Relaxed structures from a DFT study of gaseous OsOF2; name: difluorooxoosmium

They can include metastable forms and fragments. An ion may have rearranged or come apart. Learned potentials proposed many of the starting structures.

The neutral form of OsOF2 (2 F, 1 O and 1 Os atoms, singlet), relaxed in ωB97X-D3(BJ):
4
pbc="F F F"
Os 0.057 0.108 0.091
O 0.662 1.251 1.071
F 0.023 -1.715 0.395
F -0.742 0.356 -1.557

The cation of OsOF2 (2 F, 1 O and 1 Os atoms, charge +1, doublet), relaxed in ωB97X-D3(BJ):
4
pbc="F F F"
Os 0.011 0.04 0.038
O 0.342 1.182 1.122
F 0.198 -1.69 0.442
F -0.552 0.469 -1.602

The anion of OsOF2 (2 F, 1 O and 1 Os atoms, charge -1, doublet), relaxed in ωB97X-D3(BJ):
4
pbc="F F F"
Os 0.142 0.223 0.18
O 0.915 1.389 1.11
F -0.229 -1.679 0.201
F -0.828 0.068 -1.492
